Relaxed structures: P63/mmc SrAgP(10-10) on F-43m GaAs(110)

3 cells of SrAgP(10-10) on 5 of GaAs(110), with [1-21-3] along [1-11]; the film is strained by +4.7% and −0.9% in the plane and −0.8% along its normal. The learned potential PET-MAD placed the film on the substrate, for up to three pairs of terminations. DFT then relaxed up to 6 Å on each side of the interface, with the rest of the substrate held and the rest of the film rigid, and the same atoms of each slab alone.

The interface (36 Ag, 60 As, 60 Ga, 36 P and 36 Sr atoms), relaxed in r2SCAN+rVV10:
228
Lattice="-7.9899 5.6497 0 -3.9949 -11.2994 0 0 0 60.48" pbc="T T F"
As -4.003 -10.071 6.594
As -7.998 -4.421 6.594
As -4.003 -4.421 6.594
As -7.998 1.229 6.594
As -4.003 1.229 6.594
Ga -6 -8.879 7.263
Ga -9.995 -3.229 7.263
Ga -6 -3.229 7.263
Ga -2.005 -3.229 7.263
Ga -6 2.421 7.263
Ga -3.996 -11.285 8.748
Ga -7.991 -5.635 8.748
Ga -3.996 -5.635 8.748
Ga -7.991 0.015 8.748
Ga -3.996 0.015 8.748
As -9.99 -7.053 8.848
As -5.995 -7.053 8.848
As -9.99 -1.403 8.848
As -5.995 -1.403 8.848
As -2 -1.403 8.848
As -3.996 -9.912 10.813
Ga -5.992 -8.489 10.845
As -7.991 -4.263 10.813
As -3.996 -4.263 10.813
Ga -9.988 -2.839 10.845
Ga -5.992 -2.839 10.845
Ga -1.998 -2.839 10.845
As -7.991 1.387 10.813
As -3.996 1.387 10.813
Ga -5.993 2.811 10.845
As -5.992 -7.062 12.827
Ga -7.99 -5.65 12.827
Ga -3.995 -5.65 12.827
As -9.987 -1.412 12.827
As -5.992 -1.412 12.827
As -1.998 -1.412 12.827
Ga -7.99 0 12.827
Ga -3.995 0 12.827
Ga 0 0 12.827
As -5.992 4.237 12.827
As -3.995 -9.887 14.824
Ga -5.992 -8.475 14.824
As -7.99 -4.237 14.824
As -3.995 -4.237 14.824
Ga -9.987 -2.825 14.824
Ga -5.992 -2.825 14.824
Ga -1.998 -2.825 14.824
As -7.99 1.412 14.824
As -3.995 1.412 14.824
Ga -5.992 2.825 14.824
As -5.992 -7.062 16.822
Ga -7.99 -5.65 16.822
Ga -3.995 -5.65 16.822
As -9.987 -1.412 16.822
As -5.992 -1.412 16.822
As -1.998 -1.412 16.822
Ga -7.99 0 16.822
Ga -3.995 0 16.822
Ga 0 0 16.822
As -5.992 4.237 16.822
As -3.995 -9.887 18.819
Ga -5.992 -8.475 18.819
As -7.99 -4.237 18.819
As -3.995 -4.237 18.819
Ga -9.987 -2.825 18.819
Ga -5.992 -2.825 18.819
Ga -1.998 -2.825 18.819
As -7.99 1.412 18.819
As -3.995 1.412 18.819
Ga -5.992 2.825 18.819
As -5.992 -7.062 20.817
Ga -7.99 -5.65 20.817
Ga -3.995 -5.65 20.817
As -9.987 -1.412 20.817
As -5.992 -1.412 20.817
As -1.998 -1.412 20.817
Ga -7.99 0 20.817
Ga -3.995 0 20.817
Ga 0 0 20.817
As -5.992 4.237 20.817
As -3.995 -9.887 22.814
Ga -5.992 -8.475 22.814
As -7.99 -4.237 22.814
As -3.995 -4.237 22.814
Ga -9.987 -2.825 22.814
Ga -5.992 -2.825 22.814
Ga -1.998 -2.825 22.814
As -7.99 1.412 22.814
As -3.995 1.412 22.814
Ga -5.992 2.825 22.814
As -5.982 -7.04 24.739
Ga -7.992 -5.67 24.77
Ga -3.991 -5.596 24.831
As -9.992 -1.353 24.77
Ga -4.018 -0.02 24.846
Ga -8.008 5.592 24.759
As -2.009 -1.455 24.874
As -6.005 -1.435 24.872
Ga -7.973 0.049 24.892
As -5.996 4.197 24.852
Ga -6.114 -8.574 26.61
As -4.037 -9.852 26.689
As -7.97 -4.104 26.678
Ga -10.011 -2.803 26.7
As -3.928 -4.172 26.861
As -4.058 1.324 26.912
Ga -6.028 2.777 26.89
Ga -5.914 -2.723 27.004
Ga -1.931 -2.745 27.02
As -8.011 1.343 27.016
Ga -8.121 -5.914 28.178
Ga -3.938 -6.027 28.43
Ga -0.14 -0.257 28.362
As -6.083 -7.06 28.454
As -9.941 -1.837 28.894
Ga -7.99 -0.271 29.013
As -6.091 4.253 28.971
Ga -3.985 0.037 29.087
As -5.908 -1.579 29.174
As -2.002 -1.473 29.209
Ag -6.248 2 30.324
Ag -2.643 -5.434 30.546
Ag -6.344 -8.105 30.66
P -3.959 1.481 31.131
P -8.337 0.796 31.248
P -4.597 -6.604 31.628
Sr -9.68 -2.249 32.442
Sr -5.701 -0.582 32.354
Sr -7.75 3.53 32.565
Sr -7.437 -5.903 32.687
Sr -5.474 -9.933 32.835
Sr -3.663 -3.96 32.867
P -10.503 -5.074 33.734
Ag -4.548 2.297 33.695
P -6.592 -3.145 33.836
Ag -8.515 0.539 33.821
P -2.477 -1.359 33.922
Ag -4.525 -6.92 34.055
P -6.556 1.587 35.03
P -6.592 -7.918 35.057
P -2.472 -6.013 35.121
Ag -8.587 -4.081 35.106
Ag -4.611 -2.128 35.139
Ag -0.448 -0.387 35.172
Sr -3.532 -8.819 36.368
Sr -9.526 -6.937 36.369
Sr -5.531 -5.053 36.369
Sr -1.536 -3.17 36.369
Sr -7.527 -1.286 36.368
Sr -3.532 0.597 36.368
Ag -6.53 -7.878 37.627
Ag -2.535 -5.994 37.627
P -8.525 -4.112 37.637
P -4.53 -2.229 37.637
P -0.535 -0.346 37.637
Ag -6.53 1.539 37.627
P -4.532 -6.936 38.876
Ag -10.524 -5.052 38.886
Ag -6.529 -3.169 38.886
Ag -2.534 -1.286 38.886
P -8.527 0.597 38.876
P -4.532 2.48 38.876
Sr -5.529 -9.761 40.144
Sr -7.529 -5.995 40.145
Sr -3.534 -4.112 40.145
Sr -9.524 -2.228 40.144
Sr -5.529 -0.345 40.144
Sr -7.529 3.421 40.145
Ag -4.532 -6.936 41.403
P -10.522 -5.054 41.413
P -6.527 -3.171 41.413
P -2.532 -1.288 41.413
Ag -8.527 0.597 41.403
Ag -4.532 2.48 41.403
P -6.529 -7.878 42.652
P -2.534 -5.995 42.652
Ag -8.526 -4.11 42.662
Ag -4.531 -2.227 42.662
Ag -0.536 -0.344 42.662
P -6.529 1.538 42.652
Sr -3.532 -8.819 43.92
Sr -9.526 -6.937 43.92
Sr -5.531 -5.053 43.92
Sr -1.536 -3.17 43.92
Sr -7.527 -1.286 43.92
Sr -3.532 0.597 43.92
Ag -6.53 -7.878 45.179
Ag -2.535 -5.994 45.179
P -8.525 -4.112 45.189
P -4.53 -2.229 45.189
P -0.535 -0.346 45.189
Ag -6.53 1.539 45.179
P -4.532 -6.936 46.428
Ag -10.524 -5.052 46.438
Ag -6.529 -3.169 46.438
Ag -2.534 -1.286 46.438
P -8.527 0.597 46.428
P -4.532 2.48 46.428
Sr -5.529 -9.761 47.696
Sr -7.529 -5.995 47.696
Sr -3.534 -4.112 47.696
Sr -9.524 -2.228 47.696
Sr -5.529 -0.345 47.696
Sr -7.529 3.421 47.696
Ag -4.529 -6.937 48.96
P -10.525 -5.051 48.957
P -6.53 -3.167 48.957
P -2.535 -1.284 48.957
Ag -8.524 0.596 48.96
Ag -4.529 2.479 48.96
Ag -8.528 -4.11 50.197
Ag -4.534 -2.227 50.197
Ag -0.539 -0.344 50.197
P -6.527 -7.879 50.308
P -2.533 -5.996 50.308
P -6.527 1.537 50.308
Sr -3.49 -8.803 51.383
Sr -9.565 -6.955 51.382
Sr -5.57 -5.071 51.382
Sr -1.575 -3.188 51.382
Sr -7.485 -1.27 51.383
Sr -3.49 0.613 51.383
P -8.513 -4.124 52.714
P -4.518 -2.241 52.714
P -0.523 -0.358 52.714
Ag -10.518 -5.055 53.66
Ag -6.523 -3.172 53.66
Ag -2.528 -1.289 53.66

The strained slab of P63/mmc SrAgP(10-10) alone (36 Ag, 36 P and 36 Sr atoms), relaxed in r2SCAN+rVV10:
108
Lattice="-7.9899 5.6497 0 -3.9949 -11.2994 0 0 0 38.4" pbc="T T F"
Ag -6.566 -7.83 7.583
Ag -2.571 -5.946 7.582
Ag -6.566 1.587 7.58
P -4.565 -6.897 8.522
P -8.557 0.631 8.523
P -4.569 2.527 8.523
Sr -5.611 -9.735 9.844
Sr -7.526 -5.93 9.847
Sr -3.531 -4.047 9.848
Sr -9.609 -2.202 9.843
Sr -5.616 -0.319 9.842
Sr -7.522 3.486 9.847
P -10.562 -5.008 10.944
P -6.566 -3.126 10.944
P -2.571 -1.242 10.942
Ag -4.571 -6.89 11.032
Ag -8.567 0.644 11.033
Ag -4.571 2.526 11.033
P -6.568 -7.832 12.28
P -2.574 -5.948 12.28
Ag -8.565 -4.065 12.282
Ag -4.57 -2.181 12.282
Ag -0.576 -0.299 12.282
P -6.568 1.585 12.28
Sr -3.572 -8.772 13.538
Sr -9.566 -6.889 13.539
Sr -5.571 -5.006 13.539
Sr -1.576 -3.123 13.539
Sr -7.567 -1.239 13.538
Sr -3.572 0.644 13.538
Ag -6.57 -7.83 14.797
Ag -2.575 -5.947 14.797
P -8.565 -4.065 14.807
P -4.57 -2.182 14.807
P -0.575 -0.299 14.807
Ag -6.57 1.586 14.797
P -4.572 -6.889 16.046
P -8.566 0.644 16.046
P -4.572 2.527 16.046
Ag -10.564 -5.005 16.056
Ag -6.569 -3.122 16.056
Ag -2.574 -1.238 16.056
Sr -5.569 -9.714 17.314
Sr -7.568 -5.948 17.314
Sr -3.574 -4.064 17.314
Sr -9.564 -2.181 17.314
Sr -5.569 -0.298 17.314
Sr -7.568 3.468 17.314
Ag -4.572 -6.889 18.573
P -10.562 -5.007 18.583
P -6.567 -3.124 18.583
P -2.572 -1.24 18.583
Ag -8.567 0.644 18.573
Ag -4.572 2.528 18.573
P -6.569 -7.83 19.822
P -2.574 -5.947 19.822
Ag -8.566 -4.063 19.832
Ag -4.571 -2.18 19.832
Ag -0.576 -0.297 19.832
P -6.569 1.586 19.822
Sr -3.572 -8.772 21.09
Sr -9.566 -6.889 21.09
Sr -5.571 -5.006 21.09
Sr -1.576 -3.123 21.09
Sr -7.567 -1.239 21.09
Sr -3.572 0.644 21.09
Ag -6.57 -7.83 22.349
Ag -2.575 -5.947 22.349
Ag -6.57 1.586 22.349
P -8.565 -4.065 22.359
P -4.57 -2.182 22.359
P -0.575 -0.299 22.359
P -4.572 -6.889 23.597
Ag -10.564 -5.005 23.608
Ag -6.569 -3.122 23.608
Ag -2.574 -1.238 23.608
P -8.566 0.644 23.597
P -4.572 2.527 23.597
Sr -5.569 -9.714 24.865
Sr -7.568 -5.948 24.866
Sr -3.574 -4.064 24.866
Sr -9.564 -2.181 24.865
Sr -5.569 -0.298 24.865
Sr -7.568 3.468 24.866
Ag -4.569 -6.89 26.129
P -10.565 -5.003 26.127
P -6.57 -3.12 26.127
P -2.575 -1.237 26.127
Ag -8.564 0.643 26.129
Ag -4.569 2.526 26.129
Ag -8.568 -4.063 27.367
Ag -4.574 -2.18 27.367
Ag -0.578 -0.296 27.367
P -6.567 -7.832 27.477
P -2.572 -5.948 27.477
P -6.567 1.585 27.477
Sr -3.53 -8.755 28.553
Sr -9.605 -6.907 28.552
Sr -5.61 -5.024 28.552
Sr -1.615 -3.141 28.552
Sr -7.525 -1.222 28.553
Sr -3.53 0.661 28.553
P -8.553 -4.077 29.883
P -4.558 -2.193 29.883
P -0.563 -0.31 29.883
Ag -10.558 -5.008 30.83
Ag -6.563 -3.124 30.83
Ag -2.568 -1.241 30.83
